Relaxed structures from a DFT study of a regular Si-Si bond near the interface of SiO2 on Si0.5Ge0.5(001) strained to Si

They can include metastable forms and reference structures, such as a clean host or a free molecule. Learned potentials proposed many of the starting structures, and made any amorphous part.

A periodic cell (Ge88H12O138Si178), relaxed in HSE06:
416
Lattice="10.8886 10.8886 0 -10.8886 10.8886 0 0.5626 0.159 30.5215" pbc="T T T"
O -8.021 8.16 0.139
O 2.868 8.161 0.157
O -2.51 2.671 0.268
O -2.511 13.561 0.276
Si 1.703 7.082 0.602
Si -6.944 9.311 0.634
Si -6.478 15.038 0.642
Si 4.412 15.039 0.618
Si 1.7 17.968 0.582
Si 3.938 9.319 0.65
Si -9.557 12.097 0.703
Si 1.335 12.107 0.702
Si -3.37 7.339 0.782
Si -1.736 9.105 0.762
Si -3.594 12.423 0.774
Si 7.295 12.422 0.765
Si -3.374 18.229 0.783
Si -1.735 19.989 0.753
Si -1.44 3.78 0.857
Si -1.441 14.675 0.854
Si 2.825 5.406 1.884
Ge -5.256 8.221 1.946
Si 2.825 16.294 1.861
Si -2.566 5.491 2.023
Ge 0.146 8.229 1.978
Ge 5.633 8.227 1.951
Si -8.066 10.865 2.015
Si 2.816 10.873 2.025
Ge 5.724 13.676 2.036
Si -2.566 16.383 2.025
Ge 0.147 19.113 1.966
Si -2.587 10.823 2.131
Si 8.303 10.821 2.119
Ge -5.164 13.675 2.055
Ge 0.13 2.624 2.164
Ge 0.133 13.523 2.161
Ge -6.672 6.767 3.31
Ge 4.222 6.775 3.322
Si 1.553 4.078 3.386
Ge -1.163 6.791 3.442
Si -9.387 9.542 3.431
Si 1.501 9.55 3.441
Ge -6.665 12.275 3.368
Ge 4.23 12.284 3.361
Si 1.561 14.976 3.377
Ge -1.158 17.685 3.441
Si -3.869 4.147 3.467
Si -3.995 9.551 3.479
Si 6.9 9.557 3.478
Si -3.864 15.042 3.478
Ge -1.239 12.167 3.56
Ge 9.642 12.159 3.559
Ge -5.319 5.434 4.823
Ge 0.197 5.393 4.846
Si -7.999 8.175 4.751
Si -2.571 8.196 4.798
Si 2.893 8.186 4.757
Si -7.99 13.658 4.796
Si 2.912 13.673 4.787
Ge -5.31 16.334 4.837
Ge 0.207 16.289 4.84
Si -2.563 19.095 4.798
Si -2.557 2.767 4.853
Ge 0.171 10.823 4.934
Ge -5.336 10.9 4.866
Ge 5.558 10.91 4.861
Si -2.547 13.662 4.858
Ge 0.165 21.699 4.925
Si -1.21 4.074 6.245
Ge -3.904 6.815 6.214
Ge 1.588 6.814 6.213
Si -6.716 9.517 6.211
Si 4.183 9.533 6.211
Ge -9.324 12.268 6.226
Ge -3.902 12.28 6.241
Ge 1.587 12.29 6.217
Si -6.678 14.987 6.23
Si -1.193 14.973 6.245
Si 4.217 14.988 6.243
Ge -3.887 17.724 6.224
Ge 1.593 17.7 6.224
Si -1.26 9.497 6.262
Ge 6.984 12.284 6.252
Si -1.258 20.389 6.276
Si -2.572 5.409 7.611
Si 2.898 5.437 7.643
Ge -5.3 8.208 7.619
Ge 0.165 8.178 7.627
Ge 5.607 8.241 7.624
Si -8.023 10.858 7.626
Si -2.571 10.871 7.642
Si 2.885 10.886 7.622
Ge -5.279 13.674 7.636
Si -2.541 16.32 7.612
Ge 0.172 19.069 7.637
Ge 0.171 2.751 7.656
Si 8.318 10.882 7.657
Ge 0.202 13.658 7.651
Ge 5.611 13.673 7.66
Si 2.901 16.322 7.662
Si 1.565 4.092 9.033
Ge -1.237 6.781 9.011
Ge 4.233 6.842 9.042
Si -3.916 9.534 9.025
Si 1.537 9.561 9
Ge -6.68 12.261 8.996
Ge -1.202 12.255 9.029
Ge 4.221 12.266 9.038
Si -3.863 14.997 9.019
Ge -1.208 17.68 9.044
Si 1.536 20.426 9.043
Si -3.871 4.097 9.066
Si 6.98 9.566 9.061
Ge 9.655 12.262 9.079
Si 1.582 14.984 9.07
Ge 4.22 17.722 9.078
Ge 0.154 5.403 10.419
Si -2.577 8.172 10.395
Si 8.338 8.203 10.41
Si 2.885 8.274 10.406
Ge -5.309 10.882 10.405
Si -7.973 13.656 10.418
Si -2.519 13.668 10.414
Ge -5.231 16.339 10.421
Ge 0.167 10.853 10.452
Ge 5.609 10.92 10.48
Si 2.907 13.635 10.47
Si 8.34 13.665 10.508
Ge 0.196 16.315 10.47
Ge 5.624 16.311 10.464
Si 2.867 19.128 10.478
Ge 0.17 21.752 10.472
Ge 1.531 6.864 11.74
Si -1.263 9.495 11.793
Si 9.639 9.521 11.837
Ge -9.288 12.272 11.835
Ge -3.879 12.261 11.755
Si -6.619 14.996 11.793
Si -1.176 4.1 11.902
Ge -3.875 6.814 11.864
Si -6.699 9.617 11.86
Si 4.193 9.599 11.855
Ge 1.584 12.224 11.864
Ge 6.974 12.309 11.936
Si -1.186 14.972 11.854
Si 4.242 14.976 11.873
Ge -3.848 17.721 11.852
Ge 1.559 17.721 11.905
Si 2.938 5.537 13.078
Si -2.64 10.803 13.147
Ge 0.096 8.147 13.199
Ge -5.313 8.243 13.187
Ge 5.634 8.281 13.185
Si 8.327 10.85 13.249
Ge 0.185 13.604 13.246
Ge -5.199 13.668 13.186
Si -2.486 16.34 13.249
Ge 0.28 2.776 13.278
Si -2.539 5.427 13.287
Si -7.982 10.963 13.334
Si 2.928 16.308 13.272
Ge 0.111 19.104 13.29
Si 2.877 10.869 13.355
Ge 5.571 13.698 13.398
Si 1.734 4.228 14.54
Ge 4.265 6.868 14.537
Ge -1.264 12.119 14.498
Si 1.491 9.408 14.612
Si -3.967 9.537 14.63
Ge 9.738 12.199 14.584
Si 1.594 14.947 14.635
Si -3.811 14.997 14.604
Ge 4.259 17.76 14.644
Si 1.512 20.458 14.647
Ge -1.25 6.816 14.729
Si 6.957 9.556 14.67
Ge -6.566 12.382 14.713
Ge 4.168 12.294 14.839
Si 7.041 15.048 14.757
Ge -1.238 17.7 14.764
Si 3.615 3.512 15.791
Ge 5.49 5.311 15.918
Si 0.054 10.711 15.883
Si -2.521 13.543 15.921
Ge 0.274 5.409 15.987
Si 2.853 8.092 16.011
Si 11.068 10.868 16.05
Si 8.418 13.576 15.99
Si 2.8 19.074 16.01
Ge -5.073 5.724 16.125
Si 8.173 8.154 16.108
Si -2.638 8.254 16.083
Ge -5.271 10.89 16.117
Ge 0.238 16.258 16.056
Ge 5.63 10.886 16.167
Si 2.997 13.887 16.232
O 1.061 11.793 16.584
O 1.195 1.035 16.844
Si -0.756 3.688 17.221
Si -0.843 14.504 17.223
Si 1.761 6.534 17.421
Si -6.885 9.631 17.361
Si 3.99 9.605 17.361
Si 9.41 9.728 17.383
Si -1.493 9.792 17.378
Si -3.626 12.076 17.366
Si 7.321 12.063 17.404
Si 4.216 15.503 17.357
Si 1.791 17.453 17.394
Ge 6.695 6.949 17.673
Si 0.774 12.905 17.727
O 2.263 13.564 17.717
Ge -3.953 7.186 17.786
O 8.381 10.908 17.893
O -2.51 10.986 17.887
O 3.051 16.536 17.905
Si 0.809 2.142 17.98
Si 3.265 3.87 18.007
H -7.788 10.596 18.043
H 3.041 10.568 17.983
O 2.739 5.417 18.121
H -1.214 4.244 18.503
O 2.15 2.837 18.618
O 1.019 7.325 18.628
O -4.253 12.886 18.633
H -1.331 14.915 18.553
O 5.01 14.871 18.629
O -1.003 9.009 18.734
O 6.8 12.907 18.697
O 0.995 18.004 18.702
O -0.948 19.806 18.704
O -6.183 14.711 18.762
Si 5.272 8.48 18.9
Si -5.553 8.565 18.907
O 0.044 1.283 19.12
O 0.307 12.109 19.055
O -3.349 4.47 19.427
Si -0.31 7.722 19.438
Si -4.776 14.209 19.396
Si 6.313 14.29 19.376
O -3.579 15.308 19.398
O -1.46 17.263 19.4
Si -0.366 18.473 19.428
O -1.313 6.442 19.482
Si -3.04 16.844 19.608
Si -2.883 6.021 19.667
O 5.951 9.713 19.779
O -4.959 9.833 19.78
O -6.169 7.533 20.032
O 4.648 7.467 20.036
Si 0.025 12.122 20.641
Si -0.119 1.176 20.712
O 0.147 8.161 20.922
O -5.125 13.855 20.916
O 5.83 13.973 20.867
O 0.043 18.909 20.931
O -1.562 12.053 21.007
O 9.193 11.987 21.101
Si 5.581 10.322 21.245
O 4.654 11.641 21.232
O 0.655 13.489 21.188
O -3.244 17.147 21.207
O 0.571 21.562 21.19
O 0.567 2.478 21.343
O -3.129 6.299 21.26
Si -5.242 10.348 21.293
O 0.705 10.783 21.263
O -6.291 11.566 21.409
O 3.249 13.808 21.524
Si -6.326 7.614 21.646
Si 4.465 7.614 21.643
O -7.706 13.736 21.617
Si 4.713 13.186 21.718
Si -6.239 13.128 21.825
Si 0.056 9.442 21.9
O -3.844 10.871 21.879
O 1.595 15.829 21.909
Si -0.046 20.225 21.864
O 1.525 4.85 21.989
O 2.957 7.16 21.987
O 4.767 9.16 22.036
O 6.947 10.748 21.971
O 3.034 18.13 22.008
O -5.896 9.108 22.11
Si -2.29 11.135 22.138
Si 1.782 14.212 22.078
Si 1.711 3.233 22.18
O 9.271 9.595 22.166
O -1.518 9.717 22.176
Si 8.504 11.016 22.203
O -5.382 6.571 22.426
O 5.47 6.676 22.482
Si -3.878 6.057 22.68
Si -3.932 16.966 22.666
Si 2.32 16.938 22.833
Si 2.27 5.99 22.86
O -3.892 4.499 23.136
O -3.976 15.409 23.126
O 5.224 13.355 23.247
O 0.744 19.989 23.243
O 0.814 9.13 23.282
O -5.711 13.358 23.336
O 3.443 5.209 23.65
O 8.715 11.712 23.633
O -2.148 11.861 23.564
O 1.519 13.694 23.581
O 3.46 16.111 23.625
O 1.49 2.749 23.699
O -3.231 6.918 23.891
O 1.327 17.55 23.941
O -3.202 17.798 23.852
O 1.293 6.644 23.958
Si 6.202 14.336 24.088
Si -4.711 14.359 24.125
H 1.963 14.11 24.323
H 1.962 3.183 24.414
Si 0.635 18.919 24.442
Si 0.637 8.033 24.452
O -0.914 7.759 24.699
O -0.897 18.601 24.748
O 7.207 13.415 24.945
Si -2.789 12.099 25.017
O -3.677 13.45 24.963
Si 8.075 12.059 25.059
O 5.324 15.191 25.145
Si 3.906 5.093 25.18
Si -2.323 7.207 25.198
O -5.567 15.223 25.191
Si 3.926 15.982 25.151
Si -2.334 18.074 25.19
O -3.687 10.804 25.44
O 7.149 10.8 25.512
O 4.04 6.549 25.845
O 1.305 8.567 25.803
O 2.745 15.1 25.831
O 4.09 17.441 25.809
O 1.325 19.503 25.761
O 2.738 4.189 25.851
O -2.124 5.819 26.022
O -1.556 12.332 26.032
O -2.171 16.683 26.018
O 7.921 8.335 26.15
O 9.31 12.325 26.065
O -2.946 8.354 26.166
O -5.453 8.837 26.224
O 5.412 8.812 26.247
H 2.795 10.546 26.317
H -8.075 10.577 26.326
Si -4.005 9.553 26.428
Si 6.86 9.521 26.461
O 0.774 2.662 26.711
O 0.784 13.557 26.687
Si 4.524 7.639 26.938
Si -6.34 7.652 26.904
Si -8.761 9.419 26.907
Si 2.114 9.4 26.927
Si 2.059 14.439 27.133
Si -0.727 2.228 27.176
Si 2.049 3.543 27.157
Si -0.716 13.118 27.157
O -1.507 3.617 27.506
Si -1.883 5.199 27.497
O -7.657 8.373 27.514
O -1.507 14.498 27.496
Si -1.897 16.076 27.492
O 3.218 8.37 27.556
O 3.171 13.506 27.833
O -3.962 10.172 27.931
O -7.733 13.499 27.866
O -5.557 15.037 27.941
O 5.347 15.041 27.916
O -5.479 6.835 28.017
O 5.399 6.823 28.039
O 6.909 10.116 27.974
O 1.093 20.837 28.037
O 1.651 4.752 28.135
O 1.084 9.947 28.05
O 1.648 15.635 28.123
O -0.662 6.035 28.189
O -0.668 16.917 28.166
O -3.254 5.392 28.323
O -5.474 12.349 28.286
O 5.427 12.343 28.267
O -3.258 16.264 28.338
O -0.532 12.066 28.381
O 10.354 12.062 28.398
Si -6.286 13.717 28.546
Si 4.617 13.717 28.517
Si -4.842 16.339 28.61
Si 6.05 16.349 28.589
Si -4.702 11.12 29.014
Si 6.179 11.113 29.02
Si 0.606 5.537 29.075
Si 11.034 10.748 29.075
Si 0.139 10.758 29.078
Si 0.599 16.423 29.057
O -0.964 9.742 29.705
O 9.933 9.726 29.694
O 1.433 6.721 29.799
O -5.766 10.216 29.834
O 1.427 17.61 29.779
H -3.094 7.253 29.875
O 5.099 10.243 29.854
H -3.103 18.139 29.877
O -3.614 11.794 29.991
O 7.276 11.793 29.982
O 0.017 4.497 30.144
O -6.456 14.041 30.123
O 4.444 14.042 30.095
O 0.005 15.391 30.132
H 2.49 2.249 30.226
H 2.505 13.141 30.226
O -5.099 16.271 30.214
O 5.785 16.278 30.192
O -9.911 11.194 30.382
O 0.971 11.213 30.381

A periodic cell (Ge88H12O138Si178, charge -1, net moment 1 μB), relaxed in HSE06:
416
Lattice="10.8886 10.8886 0 -10.8886 10.8886 0 0.5626 0.159 30.5215" pbc="T T T"
O -8.022 8.158 0.14
O 2.868 8.159 0.155
O -2.511 2.67 0.268
O -2.513 13.559 0.271
Si 1.703 7.08 0.605
Si -6.945 9.309 0.636
Si -6.482 15.038 0.644
Si 4.41 15.04 0.622
Si 1.7 17.967 0.586
Si 3.937 9.317 0.65
Si -9.558 12.096 0.709
Si 1.334 12.102 0.704
Si -3.371 7.338 0.783
Si -1.737 9.104 0.76
Si -3.597 12.423 0.774
Si 7.293 12.421 0.767
Si -3.376 18.226 0.781
Si -1.737 19.987 0.752
Si -1.441 3.778 0.857
Si -1.441 14.67 0.853
Si 2.822 5.404 1.887
Ge -5.258 8.217 1.948
Si 2.821 16.291 1.864
Si -2.568 5.488 2.022
Ge 0.144 8.227 1.978
Ge 5.631 8.222 1.951
Si -8.068 10.862 2.018
Si 2.814 10.867 2.025
Ge 5.72 13.673 2.036
Si -2.568 16.379 2.022
Ge 0.144 19.11 1.966
Si -2.59 10.821 2.13
Si 8.3 10.818 2.119
Ge -5.168 13.672 2.055
Ge 0.128 2.624 2.167
Ge 0.128 13.515 2.161
Ge -6.675 6.763 3.312
Ge 4.22 6.771 3.324
Si 1.55 4.075 3.39
Ge -1.165 6.788 3.442
Si -9.39 9.537 3.432
Si 1.499 9.545 3.442
Ge -6.667 12.271 3.37
Ge 4.227 12.277 3.361
Si 1.556 14.97 3.376
Ge -1.162 17.68 3.44
Si -3.87 4.142 3.466
Si -3.997 9.548 3.48
Si 6.896 9.552 3.478
Si -3.866 15.039 3.477
Ge -1.244 12.162 3.563
Ge 9.639 12.155 3.56
Ge 0.193 5.39 4.849
Si -8.004 8.169 4.752
Si -2.574 8.192 4.798
Si 2.889 8.18 4.76
Si -7.993 13.654 4.798
Si 2.905 13.664 4.784
Ge -5.312 16.328 4.839
Ge 0.201 16.282 4.84
Ge 5.566 16.313 4.822
Si -2.568 19.088 4.798
Si -2.561 2.761 4.853
Ge 0.168 10.816 4.935
Ge -5.338 10.895 4.869
Ge 5.554 10.903 4.863
Si -2.553 13.656 4.86
Ge 0.161 21.693 4.925
Si -1.214 4.067 6.245
Ge -3.908 6.807 6.21
Ge 1.586 6.808 6.218
Si -6.719 9.511 6.211
Si 4.179 9.525 6.214
Ge -9.329 12.263 6.226
Ge -3.906 12.276 6.246
Ge 1.583 12.283 6.218
Si -6.681 14.98 6.233
Si -1.198 14.966 6.247
Si 4.209 14.976 6.237
Ge -3.891 17.718 6.227
Ge 1.587 17.692 6.224
Si -1.262 9.49 6.264
Ge 6.979 12.278 6.253
Si -1.263 20.381 6.275
Si -2.577 5.403 7.609
Si 2.895 5.43 7.648
Ge -5.304 8.197 7.615
Ge 0.162 8.172 7.631
Ge 5.601 8.23 7.63
Si -8.027 10.851 7.625
Si -2.573 10.864 7.643
Si 2.88 10.878 7.625
Ge -5.285 13.666 7.643
Si -2.548 16.31 7.617
Ge 0.163 19.059 7.638
Ge 0.166 2.744 7.657
Si 8.312 10.872 7.656
Ge 0.195 13.649 7.652
Ge 5.599 13.662 7.658
Si 2.895 16.308 7.656
Si 1.561 4.083 9.034
Ge -1.24 6.771 9.011
Si -3.92 9.522 9.02
Si 1.536 9.553 9.007
Ge -1.207 12.248 9.034
Ge -6.688 12.252 8.999
Ge 4.218 12.252 9.043
Si -3.87 14.99 9.027
Ge -1.215 17.67 9.048
Si 1.528 20.418 9.038
Ge 4.23 6.831 9.051
Si 6.975 9.556 9.064
Ge 9.65 12.252 9.076
Si 1.575 14.975 9.069
Si 7.005 14.98 9.056
Ge 4.214 17.707 9.069
Ge 0.151 5.397 10.419
Si -2.578 8.165 10.394
Si 8.329 8.191 10.415
Si 2.88 8.264 10.415
Ge -5.313 10.865 10.396
Si -7.979 13.647 10.422
Si -2.528 13.657 10.421
Ge -5.24 16.325 10.437
Ge 0.165 10.847 10.456
Ge 5.601 10.903 10.488
Si 2.903 13.627 10.47
Si 8.324 13.658 10.492
Ge 0.187 16.301 10.474
Ge 5.619 16.305 10.462
Si 2.86 19.109 10.463
Ge 0.165 21.743 10.471
Ge 1.537 6.843 11.75
Si -1.263 9.485 11.796
Si 9.633 9.512 11.835
Si -6.71 9.594 11.839
Ge -3.896 12.249 11.752
Ge -9.299 12.261 11.836
Si -6.63 14.979 11.809
Si -1.194 4.088 11.881
Ge -3.879 6.811 11.863
Si 4.195 9.576 11.872
Ge 1.584 12.217 11.869
Ge 6.97 12.302 11.931
Si -1.2 14.967 11.864
Si 4.238 14.969 11.871
Ge -3.855 17.713 11.863
Ge 1.55 17.715 11.902
Si 2.932 5.515 13.102
Si -2.644 10.796 13.138
Ge 0.105 8.141 13.198
Ge -5.317 8.242 13.183
Ge 5.618 8.246 13.218
Si 8.317 10.839 13.245
Ge -5.216 13.644 13.196
Ge 0.182 13.599 13.246
Ge 0.245 2.765 13.26
Si -2.539 5.422 13.278
Si -7.989 10.926 13.314
Si -2.51 16.319 13.263
Si 2.923 16.303 13.268
Ge 0.096 19.088 13.291
Si 2.879 10.861 13.359
Ge 5.567 13.692 13.395
Si 1.698 4.189 14.524
Ge -1.269 12.11 14.492
Ge 4.288 6.795 14.577
Si 1.502 9.395 14.62
Si -3.975 9.542 14.629
Ge 9.729 12.182 14.579
Si 1.588 14.949 14.636
Si -3.867 15.001 14.609
Ge 4.258 17.754 14.638
Si 1.501 20.446 14.639
Ge -1.25 6.811 14.722
Si 6.959 9.549 14.672
Ge -6.607 12.348 14.696
Si 7.044 15.041 14.748
Ge 4.173 12.285 14.844
Ge -1.258 17.697 14.768
Si 3.59 3.489 15.729
Si 0.055 10.706 15.874
Si -2.533 13.549 15.89
Ge 0.274 5.405 15.973
Si 2.877 8.082 16.01
Si 8.42 13.572 15.983
Ge -5.423 16.137 16.033
Si 2.799 19.07 16.002
Ge -5.072 5.716 16.116
Si 8.21 8.202 16.125
Si -2.64 8.254 16.068
Ge -5.278 10.901 16.114
Si 11.085 10.878 16.05
Ge 0.232 16.263 16.059
Ge 5.638 10.878 16.172
Si 2.995 13.884 16.226
O 1.053 11.794 16.58
O 1.213 1.053 16.827
Si -0.758 3.691 17.212
Si -0.862 14.504 17.207
Si 1.77 6.53 17.404
Si -6.885 9.627 17.354
Si 4.007 9.591 17.373
Si -1.498 9.793 17.365
Si 9.445 9.754 17.38
Si -3.619 12.094 17.356
Si 7.331 12.062 17.405
Si 4.219 15.496 17.352
Si 1.798 17.452 17.392
Ge 6.763 7.045 17.707
Si 0.763 12.914 17.714
O 2.254 13.569 17.71
Ge -3.951 7.184 17.774
O 8.407 10.926 17.901
O -2.513 10.989 17.875
O 3.059 16.532 17.9
Si 0.819 2.153 17.965
Si 3.272 3.857 17.959
H -7.792 10.581 18.047
H 3.054 10.565 17.973
O 2.741 5.405 18.094
H -1.229 4.237 18.494
H -1.359 14.911 18.536
O 2.152 2.845 18.61
O 1.018 7.311 18.617
O -4.212 12.923 18.63
O 5.011 14.87 18.63
O -1.003 9.008 18.721
O 6.809 12.912 18.698
O 1.028 18.016 18.711
O -0.909 19.821 18.697
O -6.197 14.68 18.757
Si 5.349 8.535 18.915
Si -5.548 8.564 18.897
O 0.054 1.293 19.11
O 0.304 12.124 19.051
O -3.351 4.477 19.438
Si -0.305 7.723 19.424
Si -4.764 14.248 19.375
Si 6.316 14.291 19.376
O -3.593 15.374 19.389
O -1.413 17.263 19.424
Si -0.339 18.488 19.427
O -1.313 6.447 19.487
Si -3.017 16.906 19.614
Si -2.884 6.028 19.66
O -4.949 9.834 19.768
O 5.942 9.807 19.806
O -6.153 7.535 20.035
O 4.712 7.517 20.052
Si 0.026 12.14 20.634
Si -0.109 1.206 20.701
O 0.157 8.174 20.906
O -5.098 13.89 20.905
O 5.833 13.972 20.869
O 0.065 18.938 20.932
O -1.56 12.07 21.008
O 9.205 12.03 21.106
O 0.655 13.507 21.184
O -3.194 17.16 21.233
O 0.575 21.594 21.198
O 0.584 2.51 21.321
O -3.136 6.317 21.255
Si -5.238 10.365 21.272
Si 5.578 10.369 21.281
O 0.706 10.801 21.257
O 4.618 11.665 21.292
O -6.274 11.595 21.375
O 3.248 13.86 21.517
Si -6.321 7.635 21.645
O -7.686 13.76 21.611
Si 4.509 7.642 21.651
Si 4.701 13.219 21.729
Si -6.214 13.155 21.799
Si 0.059 9.453 21.883
O -3.841 10.878 21.871
O 1.58 15.855 21.922
Si -0.049 20.254 21.857
O 1.55 4.88 21.967
O 2.997 7.184 21.985
O 6.945 10.823 21.997
O 3.04 18.147 22.007
O -5.905 9.136 22.097
O 4.806 9.182 22.077
O 9.263 9.625 22.142
Si -2.288 11.143 22.129
Si 1.775 14.238 22.074
Si 1.729 3.261 22.157
O -1.516 9.724 22.161
Si 8.511 11.055 22.201
O -5.376 6.606 22.446
O 5.5 6.69 22.495
Si -3.873 6.081 22.679
Si -3.902 16.981 22.674
Si 2.297 6.014 22.843
Si 2.321 16.962 22.835
O -3.888 4.524 23.14
O -3.954 15.425 23.148
O 0.723 20.021 23.249
O 0.811 9.145 23.27
O -5.688 13.367 23.317
O 5.204 13.403 23.26
O 3.456 5.221 23.644
O 8.742 11.726 23.643
O -2.147 11.858 23.563
O 1.522 13.708 23.575
O 3.46 16.131 23.628
O 1.495 2.782 23.678
O 1.313 6.663 23.941
O -3.21 6.936 23.887
O 1.338 17.585 23.946
O -3.177 17.815 23.865
Si -4.7 14.366 24.122
Si 6.203 14.365 24.092
H 1.969 14.123 24.316
H 1.965 3.216 24.394
Si 0.653 8.047 24.439
Si 0.643 18.951 24.447
O -0.893 7.764 24.713
O -0.877 18.617 24.79
O 7.206 13.426 24.937
Si -2.787 12.102 25.013
O -3.672 13.452 24.966
Si 8.076 12.071 25.057
Si 3.912 5.096 25.174
Si -2.309 7.217 25.198
O -5.569 15.214 25.192
O 5.336 15.226 25.155
Si 3.926 15.999 25.153
Si -2.32 18.088 25.206
O -3.685 10.808 25.441
O 7.148 10.811 25.507
O 2.735 4.199 25.844
O 4.05 6.55 25.845
O 1.331 8.587 25.785
O 2.751 15.102 25.827
O 4.074 17.454 25.822
O 1.354 19.546 25.751
O -2.12 5.827 26.024
O -1.552 12.333 26.03
O -2.168 16.693 26.03
O 9.298 12.336 26.078
O 7.927 8.348 26.163
O -2.935 8.363 26.168
O -5.446 8.836 26.224
O 5.416 8.817 26.245
H 2.813 10.561 26.339
Si -4 9.557 26.428
H -8.054 10.612 26.361
Si 6.862 9.532 26.459
O 0.771 2.668 26.707
O 0.786 13.559 26.682
Si 4.531 7.641 26.936
Si -6.341 7.662 26.912
Si -8.747 9.446 26.917
Si 2.125 9.407 26.926
Si 2.046 3.55 27.149
Si 2.06 14.443 27.127
Si -0.728 2.236 27.181
Si -0.712 13.119 27.154
O -1.505 3.628 27.512
Si -1.883 5.209 27.5
O -7.649 8.394 27.525
O -1.502 14.498 27.496
Si -1.896 16.076 27.5
O 3.225 8.37 27.555
O 3.17 13.51 27.832
O -3.963 10.176 27.931
O -7.735 13.506 27.858
O -5.558 15.039 27.941
O 5.346 15.044 27.919
O -5.482 6.84 28.023
O 5.408 6.826 28.038
O 1.083 9.94 28.045
O 6.906 10.127 27.971
O 1.093 20.848 28.041
O 1.645 4.757 28.128
O 1.646 15.639 28.116
O -0.664 6.044 28.196
O -0.67 16.917 28.178
O -3.257 5.399 28.322
O -5.481 12.35 28.288
O 5.422 12.348 28.272
O -3.258 16.256 28.346
O -0.526 12.065 28.377
O 10.357 12.072 28.404
Si -6.291 13.721 28.544
Si 4.614 13.722 28.52
Si -4.841 16.34 28.613
Si 6.048 16.353 28.593
Si -4.706 11.121 29.015
Si 6.176 11.117 29.022
Si 0.604 5.538 29.076
Si 0.142 10.754 29.075
Si 11.032 10.754 29.08
Si 0.602 16.42 29.061
O -0.963 9.743 29.703
O 9.93 9.73 29.693
O 1.434 6.719 29.8
O -5.768 10.214 29.835
O 1.43 17.606 29.781
H -3.096 7.255 29.875
O 5.098 10.242 29.854
H -3.106 18.14 29.875
O -3.617 11.797 29.989
O 7.275 11.795 29.982
O 0.016 4.493 30.141
O -6.463 14.045 30.121
O 4.437 14.048 30.096
O 0.013 15.382 30.133
H 2.487 2.243 30.226
O 5.784 5.384 30.215
H 2.504 13.139 30.231
O 5.785 16.279 30.195
O -9.917 11.194 30.389
O 0.978 11.208 30.374
